Relaxed surfaces of TiFe7 (Im-3m)

Miller indices refer to the conventional cell with roughly a = 5.7 Å. A slab's termination, or an adsorbate's site, needn't be the most stable one. Unless it was free, the lattice is the bulk crystal's, which may come from another functional.

A (110) slab (14 Fe and 2 Ti atoms, net moment 31.2 μB), relaxed in RPBE with the first 8 atoms held:
16
Lattice="5.0253 0 0 -1.6751 4.7379 0 0 0 20.8547" pbc="T T F"
Ti 0 0 5.983
Fe 2.513 0 6.189
Fe -0.838 2.369 6.189
Fe 1.675 2.369 6.161
Fe 0.838 1.184 8.152
Fe 3.35 1.184 8.152
Fe 0 3.553 8.152
Fe 2.513 3.553 8.152
Fe 0 0 10.225
Fe 2.513 0 10.222
Fe -0.838 2.369 10.222
Ti 1.675 2.369 10.236
Fe 3.353 1.183 12.229
Fe -0.003 3.555 12.229
Fe 0.812 1.149 12.284
Fe 2.538 3.589 12.284

A (110) slab (14 Fe and 2 Ti atoms, net moment 31.2 μB), relaxed in RPBE with the first 8 atoms held:
16
Lattice="5.0253 0 0 -1.6751 4.7379 0 0 0 20.8547" pbc="T T F"
Fe 0.814 1.151 6.095
Fe 3.353 1.182 6.146
Fe -0.003 3.555 6.146
Fe 2.537 3.587 6.095
Fe 0 0 8.152
Fe 2.513 0 8.152
Fe -0.838 2.369 8.152
Ti 1.675 2.369 8.152
Fe 0.821 1.161 10.241
Fe 3.348 1.186 10.212
Fe 0.002 3.552 10.212
Fe 2.529 3.577 10.241
Fe 2.513 0 12.18
Fe -0.838 2.369 12.18
Fe 1.675 2.369 12.211
Ti 0 0 12.41

A (110) slab with H added as an adsorbate (14 Fe, 1 H and 2 Ti atoms, net moment 31.4 μB), relaxed in RPBE with the first 8 atoms held:
17
Lattice="5.0253 0 0 -1.6751 4.7379 0 0 0 20.8547" pbc="T T F"
Fe 0.814 1.151 6.095
Fe 3.353 1.182 6.146
Fe -0.003 3.555 6.146
Fe 2.537 3.587 6.095
Fe 0 0 8.152
Fe 2.513 0 8.152
Fe -0.838 2.369 8.152
Ti 1.675 2.369 8.152
Fe 0.826 1.161 10.246
Fe 3.35 1.185 10.219
Fe 0.001 3.553 10.201
Fe 2.531 3.572 10.246
Fe 2.524 0.018 12.186
Fe 1.662 2.378 12.243
Fe 4.175 2.352 12.186
Ti -1.669 4.734 12.402
H 0.269 3.363 13.146

A (110) slab with H added as an adsorbate (14 Fe, 1 H and 2 Ti atoms, net moment 31.5 μB), relaxed in RPBE with the first 8 atoms held:
17
Lattice="5.0253 0 0 -1.6751 4.7379 0 0 0 20.8547" pbc="T T F"
Fe 0.814 1.151 6.095
Fe 3.353 1.182 6.146
Fe -0.003 3.555 6.146
Fe 2.537 3.587 6.095
Fe 0 0 8.152
Fe 2.513 0 8.152
Fe -0.838 2.369 8.152
Ti 1.675 2.369 8.152
Fe 3.344 1.184 10.213
Fe -0.003 3.56 10.209
Fe 2.528 3.573 10.24
Fe 0.826 1.168 10.253
Fe 2.502 0.008 12.191
Fe 1.67 2.371 12.241
Fe 4.187 2.364 12.174
Ti 5.02 0.009 12.402
H 1.706 3.797 13.318
